Relaxed point defects in TlAl3Mo3O11 (P63mc)

Each is one defect in a periodic cell, named by the atoms that it adds and removes. Nearby atoms may have rearranged, and its site needn't be the most stable one. Unless it was free, the lattice is the bulk crystal's, which may come from another functional.

One O vacancy (Al18Mo18O65Tl6, charge +2), loosely relaxed in r2SCAN:
107
Lattice="8.4106 4.8559 0 0 9.7117 0 0 0 13.9953" pbc="T T T"
Mo 5.604 4.699 0.001
Mo 1.535 7.367 0.002
O 2.795 1.625 1.102
O 5.603 6.48 1.102
O 8.404 11.333 1.102
O 1.42 4.065 1.225
O 4.17 4.066 1.221
O 7.034 4.066 1.222
O 2.8 6.445 1.22
O 8.404 6.451 1.225
O 1.367 8.925 1.222
O 4.237 8.913 1.216
O 6.981 8.919 1.225
O 5.614 11.298 1.215
Al 5.608 9.712 2.228
Al 2.791 4.871 2.273
Al 8.392 4.862 2.273
O 4.259 10.491 3.418
O 1.221 0.751 3.528
Tl 5.588 3.29 3.496
O 2.765 3.425 3.528
O 1.515 5.605 3.523
O 4.057 5.607 3.536
O 7.119 5.599 3.524
Tl 2.749 8.085 3.496
Tl 8.383 8.11 3.501
O 8.387 13.108 3.536
Al 2.736 1.658 3.56
Al 5.59 6.501 3.614
O 5.582 8.294 3.579
O 6.823 10.444 3.578
Al 8.379 11.333 3.611
Al 5.354 9.858 4.676
Al 2.787 4.878 4.795
Al 8.384 4.86 4.795
O 2.807 11.329 5.515
O 0.037 6.442 5.552
O 5.655 6.46 5.554
O 1.389 4.07 5.904
O 4.159 4.067 5.903
O 2.817 6.452 5.916
O 8.386 6.474 5.905
O 1.361 8.933 5.903
O 4.285 8.93 5.893
O 5.623 11.247 5.894
O 7.036 13.758 5.915
Mo 1.565 2.336 6.994
Mo 5.568 4.967 6.965
Mo 4.361 7.179 6.981
Mo 1.282 7.263 6.963
Mo 2.823 9.875 6.969
Mo 4.074 12.042 6.971
Mo 7.181 12.057 6.98
Mo 0.143 5.067 7.065
Mo 6.902 7.06 7.066
O 0.027 3.226 8.049
O 2.831 8.099 8.035
O 5.618 12.921 8.036
O 5.666 8.153 8.135
O 6.989 10.444 8.137
O 2.818 3.27 8.195
O 4.173 5.648 8.211
O 7.03 5.611 8.247
O 1.461 5.677 8.249
O 0 8.133 8.212
O 1.383 10.495 8.195
O 4.247 10.497 8.194
Al 2.845 4.833 9.332
Al 0.041 9.69 9.331
Al 5.623 9.704 9.293
O 0.02 1.457 10.531
O 1.553 4.114 10.531
O 4.092 4.112 10.536
O 2.82 6.31 10.536
O 1.29 8.97 10.536
O 4.356 8.969 10.511
O 6.889 8.973 10.516
O 5.625 11.168 10.512
Tl 2.82 11.324 10.535
O 7.161 13.829 10.536
Tl 0.013 6.471 10.577
Tl 5.62 6.466 10.577
Al 0.014 3.23 10.677
Al 2.823 8.083 10.677
Al 5.628 12.939 10.676
Al 2.807 4.852 11.846
Al 0.006 9.713 11.846
Al 5.614 9.709 11.827
O 5.608 3.237 12.546
O 2.805 8.094 12.546
O 8.409 8.095 12.547
O 1.377 0.797 12.919
O 2.803 3.268 12.92
O 1.431 5.649 12.922
O 4.182 5.651 12.917
O 7.038 5.65 12.922
O 0.001 8.124 12.918
O 5.607 8.125 12.914
O 4.235 10.505 12.917
O 6.983 10.508 12.913
Mo 1.264 2.509 13.993
Mo 4.339 2.507 13.993
Mo 0.001 4.707 13.991
Mo 4.066 7.364 13.992
Mo 7.139 7.36 13.991
Mo 2.802 9.558 13.993
Mo 6.87 12.223 13.992

One O vacancy (Al18Mo18O65Tl6, charge +1, atomic moments summing to 0.7 μB), loosely relaxed in r2SCAN:
107
Lattice="8.4106 4.8559 0 0 9.7117 0 0 0 13.9953" pbc="T T T"
O 2.795 1.625 1.095
O 5.604 6.48 1.085
O 8.405 11.332 1.085
O 1.424 4.068 1.22
O 4.169 4.068 1.218
O 7.034 4.067 1.218
O 2.799 6.444 1.217
O 8.404 6.446 1.22
O 1.365 8.924 1.218
O 4.235 8.916 1.212
O 6.979 8.921 1.218
O 5.611 11.299 1.212
Al 5.607 9.713 2.238
Al 2.793 4.87 2.284
Al 8.394 4.86 2.284
O 4.275 10.482 3.439
O 1.233 0.743 3.527
Tl 5.594 3.284 3.511
O 2.777 3.419 3.527
O 1.521 5.599 3.528
O 4.064 5.604 3.534
O 7.126 5.597 3.528
Tl 2.757 8.083 3.511
O 8.393 13.104 3.534
Al 2.749 1.651 3.582
Al 5.597 6.5 3.641
Tl 8.381 8.111 3.558
O 5.586 8.288 3.559
O 6.83 10.443 3.559
Al 8.384 11.328 3.639
Al 5.399 9.833 4.702
Al 2.797 4.867 4.815
Al 8.399 4.857 4.815
O 2.805 1.62 5.519
O 0.015 6.429 5.544
O 5.655 6.485 5.545
O -0.001 1.601 5.918
O 1.416 4.057 5.918
O 4.177 4.068 5.906
O 2.823 6.446 5.912
O 1.37 8.918 5.906
O 4.27 8.933 5.89
O 5.614 11.259 5.891
O 7.044 13.757 5.911
Mo 1.558 2.339 6.991
Mo 5.604 5 6.971
Mo 1.276 7.215 6.971
Mo 4.37 7.193 6.98
Mo 2.812 9.873 6.974
Mo 7.171 12.044 6.98
Mo 4.072 12.054 6.975
Mo 0.06 5.01 7.051
Mo 6.907 7.157 7.051
O 2.821 8.094 8.037
O 5.617 12.935 8.038
O 0.031 3.221 8.109
O 2.824 3.268 8.206
O 1.466 5.65 8.222
O 7.056 5.62 8.222
O 4.19 5.655 8.21
O 0.003 8.114 8.209
O 5.647 8.162 8.166
O 1.386 10.489 8.207
O 4.242 10.501 8.195
O 6.971 10.456 8.168
Al 2.835 4.844 9.307
Al 0.027 9.692 9.307
Al 5.608 9.713 9.294
O 0.013 1.457 10.53
O 1.55 4.12 10.53
O 4.086 4.12 10.53
O 2.815 6.315 10.531
O 1.28 8.971 10.53
O 4.347 8.976 10.519
O 6.881 8.978 10.522
O 5.615 11.173 10.52
Tl 2.811 11.329 10.532
O 7.154 13.83 10.531
Al 0.01 3.233 10.648
Tl 0.011 6.471 10.555
Tl 5.618 6.469 10.557
Al 2.816 8.087 10.663
Al 5.619 12.944 10.663
Al 0.003 0.003 11.832
Al 2.804 4.854 11.832
Al 5.611 9.711 11.826
O 5.605 3.239 12.54
O 2.802 8.096 12.541
O 8.41 8.095 12.537
O 1.375 0.797 12.917
O 2.802 3.27 12.917
O 1.43 5.65 12.917
O 7.038 5.65 12.918
O 4.179 5.651 12.912
O -0.001 8.126 12.913
O 5.606 8.126 12.913
O 4.235 10.505 12.918
O 6.982 10.508 12.912
Mo 1.258 2.512 13.99
Mo 4.339 2.51 13.99
Mo 0.001 4.701 13.986
Mo 5.604 4.698 13.991
Mo 1.536 7.367 13.991
Mo 4.063 7.365 13.987
Mo 7.145 7.363 13.987
Mo 2.8 9.556 13.99
Mo 6.868 12.225 13.987

One Al vacancy (Al17Mo18O66Tl6, charge -3), loosely relaxed in r2SCAN:
107
Lattice="8.4106 4.8559 0 0 9.7117 0 0 0 13.9953" pbc="T T T"
O 2.818 1.628 0.993
O 5.59 6.484 0.995
O 8.409 11.312 0.994
O 1.434 4.061 1.198
O 4.173 4.069 1.196
O 7.037 4.064 1.162
O 2.798 6.436 1.196
O 8.408 6.44 1.161
O 1.37 8.92 1.155
O 4.235 8.925 1.197
O 6.972 8.918 1.195
O 5.61 11.293 1.197
Al 2.802 4.855 2.309
Al 5.606 9.712 2.308
Al 8.409 4.855 2.523
O 1.411 0.815 3.29
O 6.996 5.672 3.291
O -0.001 8.081 3.29
O 2.834 3.411 3.544
O 1.534 5.552 3.543
O 4.038 5.606 3.545
O 5.574 8.267 3.545
O 6.873 10.406 3.545
O 4.369 10.462 3.543
Tl 5.797 3.351 3.598
Tl 8.406 7.87 3.597
Tl 2.611 8.203 3.598
Al 2.857 1.651 3.672
Al 5.548 6.508 3.674
Al 8.408 11.265 3.672
Al 2.801 4.856 4.837
Al 5.605 9.712 4.837
O 2.785 1.608 5.553
O 0 6.494 5.553
O 5.624 6.464 5.554
O 1.439 4.088 5.947
O 5.589 11.275 5.948
O 6.864 3.963 5.979
O 4.145 4.061 5.954
O 2.817 6.419 5.951
O 8.41 6.639 5.98
O 1.537 8.824 5.985
O 4.259 8.916 5.95
O 6.965 8.946 5.954
Mo 1.523 2.343 7.016
Mo 4.069 2.35 7.006
Mo 5.614 5.003 7.018
Mo 1.265 7.22 7.019
Mo 4.341 7.204 7.005
Mo 6.885 7.203 7.019
Mo 2.789 9.861 7.018
Mo 8.409 9.867 7.007
Mo 7.143 12.075 7.016
O 1.363 0.788 8.244
O 5.603 3.235 8.172
O 2.804 3.271 8.239
O 1.431 5.646 8.238
O 4.174 5.648 8.241
O 7.045 5.643 8.24
O 2.806 8.091 8.173
O 5.605 8.127 8.241
O 8.41 8.096 8.173
O 4.236 10.505 8.238
O 6.979 10.502 8.24
O 8.409 12.992 8.244
Al 2.802 4.855 9.275
Al 8.409 4.856 9.287
Al 5.607 9.712 9.276
O 1.539 4.124 10.521
O 4.067 4.126 10.521
O 7.145 4.126 10.519
O 2.801 6.315 10.521
O 8.409 6.316 10.52
O 1.265 8.981 10.519
O 4.341 8.984 10.521
O 6.87 8.981 10.522
O 5.608 11.171 10.522
Al 0 3.237 10.564
Al 5.607 3.237 10.564
Tl 0.001 6.469 10.551
Tl 5.603 6.476 10.553
Al 2.804 8.092 10.563
Tl 2.808 11.332 10.55
Al -0.001 0 11.817
Al 2.803 4.855 11.818
Al 5.606 9.712 11.818
O 5.61 3.24 12.502
O 2.798 8.095 12.502
O 8.408 8.089 12.502
O 1.378 0.796 12.868
O 2.812 3.273 12.883
O 1.43 5.637 12.885
O 7.035 5.649 12.872
O 4.17 5.656 12.881
O 5.597 8.128 12.882
O 4.244 10.51 12.885
O 6.982 10.496 12.882
O 8.409 12.976 12.869
Mo 1.251 2.509 13.964
Mo 4.353 2.513 13.961
Mo 0 4.687 13.962
Mo 5.612 4.688 13.965
Mo 1.541 7.369 13.965
Mo 4.056 7.37 13.96
Mo 7.155 7.362 13.966
Mo 2.8 9.546 13.965
Mo 6.864 12.229 13.965

One Al vacancy (Al17Mo18O66Tl6, charge -2, atomic moments summing to 0.9 μB), loosely relaxed in r2SCAN:
107
Lattice="8.4106 4.8559 0 0 9.7117 0 0 0 13.9953" pbc="T T T"
O 2.818 1.627 1.007
O 5.587 6.485 1.01
O 8.409 11.313 1.008
O 1.433 4.055 1.206
O 4.176 4.068 1.204
O 7.043 4.075 1.163
O 2.796 6.436 1.204
O 8.402 6.43 1.163
O 1.369 8.92 1.171
O 4.234 8.927 1.204
O 6.975 8.917 1.203
O 5.614 11.299 1.207
Al 2.8 4.85 2.295
Al 5.611 9.717 2.295
Al 0.005 9.709 2.467
O 1.376 0.846 3.296
O 6.991 5.669 3.3
O 8.358 12.948 3.298
O 2.837 3.402 3.541
O 1.527 5.529 3.539
O 4.04 5.587 3.542
O 5.588 8.273 3.541
O 6.877 10.411 3.542
O 4.385 10.482 3.539
Tl 5.861 3.391 3.647
Tl 8.407 7.798 3.644
Tl 2.624 8.196 3.611
Al 0.005 6.406 3.668
Al 5.526 6.52 3.67
Al 2.859 11.355 3.667
Al 2.801 4.852 4.842
Al 5.609 9.716 4.842
O 0 6.496 5.547
O 5.623 6.465 5.545
O 2.783 11.318 5.547
O 1.434 4.086 5.933
O 4.149 4.054 5.936
O 2.822 6.42 5.942
O 4.261 8.912 5.941
O 6.973 8.947 5.938
O 5.589 11.281 5.932
O 6.841 3.954 5.952
O 8.406 6.661 5.954
O 1.541 8.821 5.976
Mo 1.525 2.344 7.015
Mo 4.066 2.347 7.003
Mo 5.611 5.002 7.016
Mo 1.268 7.22 7.014
Mo 4.344 7.203 7.002
Mo 6.885 7.206 7.016
Mo 2.791 9.859 7.014
Mo 8.41 9.871 7.004
Mo 7.142 12.072 7.016
O 1.36 0.787 8.232
O 0 3.242 8.16
O 5.602 3.234 8.16
O 2.803 3.273 8.231
O 1.432 5.644 8.23
O 4.174 5.646 8.234
O 7.049 5.642 8.224
O 2.81 8.089 8.161
O 5.608 8.128 8.234
O 4.238 10.504 8.23
O 6.977 10.503 8.232
O 8.408 12.996 8.231
Al 2.802 4.856 9.28
Al 8.408 4.856 9.29
Al 5.606 9.712 9.28
O 1.538 4.124 10.524
O 4.067 4.125 10.523
O 7.145 4.126 10.519
O 2.8 6.315 10.523
O 8.409 6.316 10.519
Tl 0.001 6.469 10.548
Tl 5.602 6.477 10.548
O 1.264 8.981 10.518
O 4.34 8.984 10.523
O 6.87 8.982 10.524
O 5.607 11.172 10.524
Tl 2.808 11.331 10.549
Al -0.001 3.237 10.57
Al 5.607 3.237 10.569
Al 2.804 8.093 10.57
Al 2.802 4.855 11.819
Al 8.408 4.856 11.817
Al 5.606 9.713 11.819
O 5.609 3.241 12.511
O 2.797 8.096 12.511
O 8.408 8.089 12.512
O 1.377 0.795 12.877
O 2.811 3.272 12.892
O 1.431 5.636 12.895
O 4.169 5.656 12.89
O 7.032 5.651 12.877
O -0.001 8.122 12.877
O 5.597 8.129 12.891
O 4.245 10.51 12.896
O 6.983 10.497 12.892
Mo 1.254 2.506 13.968
Mo 4.352 2.512 13.967
Mo 0.001 4.688 13.968
Mo 5.609 4.694 13.967
Mo 1.54 7.367 13.97
Mo 4.055 7.37 13.968
Mo 7.148 7.362 13.968
Mo 2.8 9.548 13.969
Mo 6.868 12.228 13.968

One Tl vacancy (Al18Mo18O66Tl5, charge -1), loosely relaxed in r2SCAN:
107
Lattice="8.4106 4.8559 0 0 9.7117 0 0 0 13.9953" pbc="T T T"
Mo 1.257 2.512 0.006
Mo 0.002 4.696 0.008
Mo 7.151 7.365 0.01
O 2.806 1.619 1.066
O -0.001 6.479 1.07
O 5.603 6.474 1.067
O 0.001 1.568 1.198
O 1.446 4.074 1.198
O 4.173 4.066 1.205
O 7.041 4.066 1.207
O 2.803 6.44 1.206
O 1.372 8.922 1.205
O 4.237 8.922 1.208
O 6.965 8.93 1.195
O 5.608 11.297 1.207
Al 0.002 0.018 2.303
Al 2.789 4.848 2.303
Al 5.622 9.706 2.303
O 1.259 0.728 3.526
Tl 5.608 3.245 3.533
O 2.804 3.403 3.524
O 1.547 5.588 3.524
O 4.093 5.599 3.519
O 7.15 5.579 3.523
Tl 2.802 8.087 3.532
O 0.003 8.226 3.52
O 5.606 8.261 3.524
O 6.865 10.44 3.525
O 4.32 10.457 3.518
Al 2.767 1.641 3.633
Al 5.646 6.499 3.631
Al 8.41 11.288 3.632
Al 0.002 0.027 4.804
Al 2.781 4.844 4.804
Al 5.63 9.7 4.804
O 2.803 1.621 5.533
O 0.001 6.472 5.532
O 5.612 6.477 5.529
O -0.001 1.582 5.924
O 1.434 4.067 5.922
O 4.172 4.067 5.913
O 7.038 4.066 5.908
O 2.805 6.441 5.91
O 1.37 8.924 5.913
O 4.236 8.919 5.909
O 6.973 8.925 5.928
O 5.608 11.297 5.909
Mo 1.535 2.353 6.969
Mo 4.069 2.354 6.98
Mo 0 5.009 6.97
Mo 5.608 5.019 6.978
Mo 1.265 7.205 6.979
Mo 4.351 7.204 6.977
Mo 6.874 7.209 6.969
Mo 2.802 9.871 6.98
Mo 7.146 12.06 6.978
O 0 3.238 8.064
O 5.609 3.241 8.07
O 2.807 8.092 8.068
O 1.374 0.795 8.208
O 2.804 3.272 8.208
O 1.431 5.649 8.206
O 4.175 5.648 8.208
O 7.04 5.65 8.207
O 0.001 8.131 8.206
O 5.61 8.128 8.21
O 4.239 10.505 8.203
O 6.983 10.506 8.209
Al 0.002 0.004 9.276
Al 2.802 4.856 9.277
Al 5.61 9.713 9.276
O 0.001 1.466 10.525
O 1.536 4.125 10.526
O 4.07 4.125 10.52
O 7.146 4.128 10.52
O 2.803 6.319 10.521
Tl 0.002 6.476 10.529
Tl 5.607 6.475 10.529
O 1.268 8.983 10.52
O 4.343 8.982 10.521
O 6.876 8.981 10.525
O 5.609 11.175 10.521
Tl 2.807 11.332 10.528
Al 0.001 3.238 10.649
Al 5.61 3.239 10.632
Al 2.806 8.094 10.633
Al 0.001 0.005 11.823
Al 2.801 4.855 11.823
Al 5.611 9.712 11.823
O 5.608 3.238 12.524
O 2.803 8.094 12.525
O 8.409 8.096 12.545
O 1.379 0.799 12.903
O 2.802 3.266 12.904
O 4.177 5.649 12.902
O 1.429 5.65 12.906
O 7.036 5.653 12.906
O 0.001 8.13 12.902
O 5.61 8.121 12.904
O 4.24 10.504 12.907
O 6.988 10.509 12.903
Mo 4.348 2.511 13.981
Mo 5.609 4.693 13.981
Mo 1.541 7.365 13.982
Mo 4.063 7.369 13.98
Mo 2.806 9.55 13.981
Mo 6.868 12.224 13.98

One Mo vacancy (Al18Mo17O66Tl6, charge -2), loosely relaxed in r2SCAN:
107
Lattice="8.4106 4.8559 0 0 9.7117 0 0 0 13.9953" pbc="T T T"
Mo 4.06 7.411 0
Mo 6.829 12.203 0
Mo 0.122 4.653 0.079
Mo 7.246 7.281 0.079
O 5.617 6.506 1.067
O 8.39 11.308 1.066
O 4.164 4.103 1.231
O 1.399 4.208 1.181
O 8.271 6.398 1.181
O 2.81 6.47 1.218
O 1.333 8.911 1.232
O 4.226 8.934 1.215
O 6.989 8.916 1.187
O 2.856 11.301 1.233
O 5.591 11.298 1.214
O 7.017 13.756 1.218
Al 5.592 9.722 2.236
Al 2.824 4.897 2.27
Al 8.386 14.531 2.27
Al 2.803 1.62 3.088
O 1.262 0.743 3.458
Tl 0.031 3.22 3.541
O 2.792 3.393 3.458
O 1.538 5.594 3.523
O 4.072 5.595 3.533
O 7.14 5.585 3.524
Tl 2.81 8.133 3.54
O 5.611 8.253 3.516
O 4.332 10.45 3.493
O 6.873 10.44 3.515
Tl 5.578 12.925 3.538
O 8.406 13.101 3.532
Al 5.608 6.481 3.633
Al 8.406 11.328 3.63
Al 0.021 0.012 4.805
Al 2.804 4.834 4.805
Al 5.587 9.725 4.791
O -0.001 6.474 5.524
O 5.608 6.478 5.528
O 2.808 11.329 5.579
O 0.003 1.584 5.892
O 1.432 4.063 5.891
O 4.172 4.063 5.906
O 2.804 6.437 5.903
O 1.371 8.924 5.907
O 4.237 8.921 5.905
O 6.974 8.925 5.899
O 5.609 11.295 5.906
O 7.042 13.776 5.902
Mo 1.552 2.342 6.986
Mo 5.61 5.011 6.978
Mo 1.265 7.203 6.977
Mo 4.342 7.208 6.978
Mo 6.876 7.21 6.974
Mo 2.809 9.882 6.996
Mo 8.409 9.871 6.973
Mo 4.062 12.051 6.996
Mo 7.149 12.059 6.977
O 8.403 8.101 8.017
O 2.804 8.08 8.055
O 5.622 12.953 8.055
O 1.358 0.792 8.208
O 2.799 3.286 8.208
O 1.433 5.641 8.204
O 4.178 5.649 8.2
O 7.046 5.653 8.202
O 0 8.129 8.201
O 5.617 8.127 8.211
O 4.251 10.496 8.218
O 6.985 10.498 8.212
Al 0.003 0.004 9.299
Al 2.803 4.854 9.299
Al 5.62 9.705 9.324
O 4.089 4.132 10.492
O 2.806 6.317 10.52
O 1.271 8.963 10.492
O 4.357 8.969 10.544
O 5.627 11.168 10.544
O 7.148 13.837 10.521
O 0.007 1.471 10.562
O 1.535 4.118 10.562
Tl 0.007 6.468 10.558
Tl 5.619 6.475 10.559
O 6.895 8.969 10.575
Tl 2.788 1.63 10.68
Al 2.81 8.092 10.67
Al 5.613 12.946 10.671
Al 0.016 3.23 10.823
Al 2.826 4.844 11.854
Al 0.024 9.7 11.854
Al 5.625 9.703 11.899
O 5.586 3.242 12.527
O 2.789 8.111 12.526
O 8.381 8.111 12.683
O 2.921 3.31 12.878
O 7.042 5.637 12.902
O 1.444 5.653 12.903
O 4.186 5.679 12.899
O 1.4 10.385 12.877
O 4.241 10.502 12.935
O 8.39 12.961 12.9
O 5.64 8.097 12.953
O 7.023 10.494 12.951
Mo 4.214 2.56 13.96
Mo 5.587 4.691 13.972
Mo 1.537 7.386 13.971
Mo 2.695 9.638 13.96

One Mo vacancy (Al18Mo17O66Tl6, charge -1, atomic moments summing to 0.9 μB), loosely relaxed in r2SCAN:
107
Lattice="8.4106 4.8559 0 0 9.7117 0 0 0 13.9953" pbc="T T T"
Mo 0.128 4.641 0.071
Mo 7.248 7.272 0.075
O 8.392 11.313 1.043
O 5.617 6.491 1.051
O 4.15 4.108 1.226
O 1.404 4.207 1.181
O 8.276 6.392 1.175
O 2.818 6.468 1.215
O 1.338 8.903 1.229
O 4.231 8.932 1.205
O 6.994 8.909 1.176
O 2.888 11.319 1.229
O 5.63 11.303 1.164
O 7.021 13.763 1.207
Al 5.598 9.718 2.234
Al 2.821 4.907 2.293
Al 8.392 14.53 2.282
Al 2.808 1.628 3.141
O 1.268 0.745 3.457
O 2.795 3.401 3.465
O 1.538 5.601 3.527
O 4.075 5.6 3.539
O 7.142 5.587 3.523
Tl 2.814 8.132 3.55
O 5.614 8.253 3.514
O 6.877 10.446 3.501
O 4.343 10.456 3.479
O 8.406 13.102 3.535
Tl 0.029 3.223 3.553
Tl 5.584 12.933 3.553
Al 5.611 6.484 3.658
Al 8.408 11.332 3.661
Al 0.018 0.011 4.815
Al 2.806 4.842 4.821
Al 5.593 9.724 4.792
O 5.609 6.478 5.535
O 8.409 11.331 5.534
O 2.81 11.329 5.567
O 0.001 1.585 5.894
O 1.433 4.067 5.896
O 4.174 4.067 5.912
O 7.042 4.066 5.909
O 2.805 6.439 5.913
O 1.37 8.923 5.911
O 4.239 8.92 5.904
O 6.974 8.926 5.902
O 5.611 11.296 5.903
Mo 1.547 2.346 6.981
Mo 5.61 5.016 6.985
Mo 1.265 7.206 6.985
Mo 4.346 7.208 6.984
Mo 6.874 7.21 6.98
Mo 2.809 9.876 6.992
Mo 8.409 9.871 6.979
Mo 4.068 12.054 6.992
Mo 7.148 12.059 6.984
O 8.404 8.101 8.023
O 2.806 8.082 8.066
O 5.621 12.955 8.066
O 1.363 0.795 8.208
O 2.801 3.28 8.207
O 1.433 5.641 8.208
O 4.179 5.649 8.208
O 7.047 5.654 8.209
O 5.616 8.13 8.216
O 4.248 10.498 8.215
O 6.983 10.498 8.217
O 8.409 12.985 8.208
Al -0.001 0.004 9.293
Al 2.805 4.85 9.286
Al 5.619 9.705 9.318
O 4.081 4.128 10.512
O 2.807 6.321 10.516
Tl 0 6.463 10.536
Tl 5.622 6.481 10.547
O 1.266 8.967 10.498
O 4.354 8.974 10.547
O 5.622 11.163 10.546
O 7.142 13.834 10.535
O 0.002 1.47 10.564
Tl 2.781 1.612 10.602
O 1.536 4.12 10.563
O 6.895 8.969 10.575
Al 2.808 8.096 10.653
Al 5.608 12.938 10.663
Al 0.015 3.231 10.81
Al 2.817 4.889 11.82
Al 0.012 9.701 11.841
Al 5.623 9.7 11.887
O 2.794 8.113 12.526
O 5.579 12.893 12.549
O 8.388 8.103 12.68
O 2.912 3.336 12.885
O 7.022 5.615 12.911
O 1.447 5.653 12.899
O 4.191 5.658 12.903
O 5.633 8.099 12.947
O 1.387 10.385 12.884
O 4.225 10.518 12.949
O 7.022 10.494 12.948
O 8.384 12.957 12.906
Mo 4.117 2.563 13.95
Mo 2.684 9.628 13.95
Mo 5.578 4.681 13.984
Mo 1.554 7.38 13.973
Mo 4.07 7.411 13.991
Mo 6.871 12.189 13.984

One interstitial O atom (Al18Mo18O67Tl6, charge -2), loosely relaxed in r2SCAN:
109
Lattice="8.4106 4.8559 0 0 9.7117 0 0 0 13.9953" pbc="T T T"
O 5.607 6.471 1.024
O 2.806 11.33 1.025
O 8.409 11.33 1.025
O 1.433 4.064 1.196
O 4.176 4.062 1.183
O 7.035 4.061 1.183
O 2.803 6.435 1.196
O 8.41 6.435 1.196
O 1.367 8.921 1.196
O 4.237 8.92 1.197
O 6.974 8.921 1.196
O 5.606 11.298 1.183
Al 0.001 0 2.292
Al 2.801 4.855 2.292
Al 5.606 9.709 2.291
Tl 5.607 12.947 3.363
O 2.806 3.401 3.532
O 1.517 5.597 3.516
O 4.063 5.578 3.531
O 7.149 5.579 3.532
Tl 2.803 8.093 3.542
Tl 8.409 8.092 3.542
O 5.607 8.227 3.516
O 4.348 10.44 3.532
O 6.863 10.439 3.532
O 1.284 10.452 3.518
O 8.407 13.113 3.532
Al 2.819 1.628 3.687
Al 5.605 6.453 3.683
Al 8.391 11.34 3.685
Al 0.068 0.038 4.871
Al 2.736 4.893 4.867
Al 5.607 9.631 4.87
O 2.84 1.64 5.529
O 5.606 6.43 5.524
O 8.372 11.351 5.525
O 5.608 3.237 5.807
O 0.046 1.662 5.876
O 1.34 4.062 5.876
O 2.759 6.518 5.876
O 4.19 8.838 5.876
O 7.022 8.838 5.879
O 1.462 8.921 5.878
O 3.787 4.287 6.214
O 5.607 10.848 6.211
O 7.426 13.998 6.211
Mo 1.559 2.368 6.994
Mo 5.607 4.943 6.967
Mo 1.242 7.221 6.992
Mo 4.341 7.173 6.993
Mo 6.872 7.174 6.991
Mo 2.83 9.876 6.992
Mo 8.384 9.881 6.992
Mo 4.132 12.096 6.97
Mo 7.08 12.098 6.967
O 2.804 8.089 8.113
O 8.408 8.094 8.113
O 1.35 0.779 8.171
O 1.455 5.633 8.171
O 5.607 8.152 8.173
O 2.789 3.211 8.271
O 5.607 3.239 8.283
O 4.22 5.689 8.273
O 6.999 5.691 8.268
O 0.017 8.071 8.268
O 4.177 10.516 8.267
O 7.037 10.517 8.269
Al 2.815 4.848 9.243
Al 5.608 9.724 9.242
Al 8.401 14.56 9.242
Al 5.609 12.948 10.343
O 0.01 1.461 10.505
O 1.532 4.132 10.505
O 4.064 4.127 10.5
O 7.151 4.128 10.499
O 2.794 6.317 10.505
Tl 5.608 6.469 10.518
Al 2.805 8.092 10.55
O 1.273 8.988 10.505
O 4.346 8.971 10.505
O 6.869 8.97 10.505
O 5.607 11.166 10.498
Tl 2.81 11.331 10.518
Tl 8.409 11.33 10.516
Al 0.001 3.235 10.551
Al 2.803 4.855 11.78
Al 0.001 9.711 11.781
Al 5.607 9.71 11.78
O 0 3.236 12.506
O 2.804 8.092 12.505
O 5.607 12.948 12.489
O 2.795 3.276 12.88
O 1.435 5.644 12.894
O 7.05 5.65 12.885
O 4.168 5.652 12.878
O 0.009 8.131 12.88
O 5.607 8.128 12.89
O 1.372 10.502 12.889
O 4.238 10.491 12.885
O 6.98 10.493 12.879
Mo 4.349 2.511 13.938
Mo 5.606 4.688 13.938
Mo 6.865 12.222 13.936
Mo 1.263 2.508 13.957
Mo 1.541 7.366 13.958
Mo 4.064 7.362 13.956
Mo 7.15 7.362 13.959
Mo 2.805 9.548 13.958
Mo 8.408 9.549 13.958
